Relaxed surfaces of TiAl2Ge (I4/mmm)

Miller indices refer to the conventional cell with roughly a = 3.8 Å, c = 8.7 Å. A slab's termination, or an adsorbate's site, needn't be the most stable one. Unless it was free, the lattice is the bulk crystal's, which may come from another functional.

A (112) slab with Cl added as an adsorbate (Al8ClGe4Ti4), relaxed in RPBE with the first 8 atoms held:
17
Lattice="5.189 0 0 0 5.4073 0 0 0 21.623" pbc="T T F"
Ge 1.202 0 5.75
Al 3.952 1.374 6.054
Al 3.952 4.033 6.054
Ti 1.294 2.704 6.204
Ti 5.151 0 8.409
Al 2.542 1.336 8.372
Ge 5.089 2.704 8.385
Al 2.542 4.071 8.372
Ti 3.832 2.704 10.65
Ge 3.823 0 10.791
Al 1.242 1.369 10.775
Al 1.242 4.038 10.775
Al 4.931 1.333 13.05
Al 4.931 4.074 13.05
Ti 2.399 0 13.245
Ge 2.552 2.704 13.263
Cl 2.028 0 15.496

A (112) slab with Cl added as an adsorbate (Al8ClGe4Ti4), relaxed in RPBE with the first 8 atoms held:
17
Lattice="5.189 0 0 0 5.4073 0 0 0 21.623" pbc="T T F"
Ge 1.202 0 5.75
Al 3.952 1.374 6.054
Al 3.952 4.033 6.054
Ti 1.294 2.704 6.204
Ti 5.151 0 8.409
Al 2.542 1.336 8.372
Ge 5.089 2.704 8.385
Al 2.542 4.071 8.372
Ti 3.823 2.711 10.644
Ge 3.873 0.01 10.74
Al 1.262 4.049 10.728
Al 1.225 1.385 10.878
Al 5 3.956 12.979
Ti 2.516 5.361 13.015
Al 5.028 1.205 13.314
Ge 2.651 2.683 13.253
Cl 1.273 0.361 15.187

A (112) slab with Cl added as an adsorbate (Al8ClGe4Ti4), relaxed in RPBE with the first 8 atoms held:
17
Lattice="5.189 0 0 0 5.4073 0 0 0 21.623" pbc="T T F"
Ge 1.202 0 5.75
Al 3.952 1.374 6.054
Al 3.952 4.033 6.054
Ti 1.294 2.704 6.204
Ti 5.151 0 8.409
Al 2.542 1.336 8.372
Ge 5.089 2.704 8.385
Al 2.542 4.071 8.372
Ge 3.91 0 10.708
Al 1.234 1.362 10.773
Ti 3.855 2.704 10.762
Al 1.234 4.046 10.773
Ti 2.484 0 12.835
Ge 2.413 2.704 13.098
Al 5 1.304 13.238
Al 5 4.104 13.238
Cl 4.953 2.704 15.248

A (112) slab with OH added as an adsorbate (Al8Ge4HOTi4), relaxed in RPBE with the first 8 atoms held:
18
Lattice="5.189 0 0 0 5.4073 0 0 0 21.623" pbc="T T F"
Ge 1.202 0 5.75
Al 3.952 1.374 6.054
Al 3.952 4.033 6.054
Ti 1.294 2.704 6.204
Ti 5.151 0 8.409
Al 2.542 1.336 8.372
Ge 5.089 2.704 8.385
Al 2.542 4.071 8.372
Ge 3.887 0 10.684
Ti 3.861 2.704 10.729
Al 1.225 1.366 10.801
Al 1.226 4.04 10.801
Ti 2.511 0.001 12.831
Ge 2.519 2.705 13.072
Al 5.007 1.306 13.244
Al 5.01 4.108 13.242
O 5.061 2.708 14.595
H 0.721 2.711 15.078

A (112) slab with OH added as an adsorbate (Al8Ge4HOTi4), relaxed in RPBE with the first 8 atoms held:
18
Lattice="5.189 0 0 0 5.4073 0 0 0 21.623" pbc="T T F"
Ge 1.202 0 5.75
Al 3.952 1.374 6.054
Al 3.952 4.033 6.054
Ti 1.294 2.704 6.204
Ti 5.151 0 8.409
Al 2.542 1.336 8.372
Ge 5.089 2.704 8.385
Al 2.542 4.071 8.372
Ge 3.858 0.001 10.739
Ti 3.819 2.7 10.659
Al 1.254 4.059 10.699
Al 1.21 1.393 10.886
Al 5.032 3.899 12.929
Ti 2.47 5.361 13.013
Ge 2.741 2.699 13.259
Al 5 1.14 13.353
O 1.102 0.57 14.622
H 1.506 1.268 15.17

A (112) slab with OH added as an adsorbate (Al8Ge4HOTi4), relaxed in RPBE with the first 8 atoms held:
18
Lattice="5.189 0 0 0 5.4073 0 0 0 21.623" pbc="T T F"
Ge 1.202 0 5.75
Al 3.952 1.374 6.054
Al 3.952 4.033 6.054
Ti 1.294 2.704 6.204
Ti 5.151 0 8.409
Al 2.542 1.336 8.372
Ge 5.089 2.704 8.385
Al 2.542 4.071 8.372
Ti 3.844 2.705 10.658
Ge 3.817 0.001 10.809
Al 1.248 1.374 10.774
Al 1.248 4.04 10.775
Al 4.925 1.353 13.037
Al 4.922 4.091 13.049
Ge 2.572 2.738 13.26
Ti 2.383 0.034 13.383
O 2.127 0.056 15.208
H 2.095 0.824 15.795
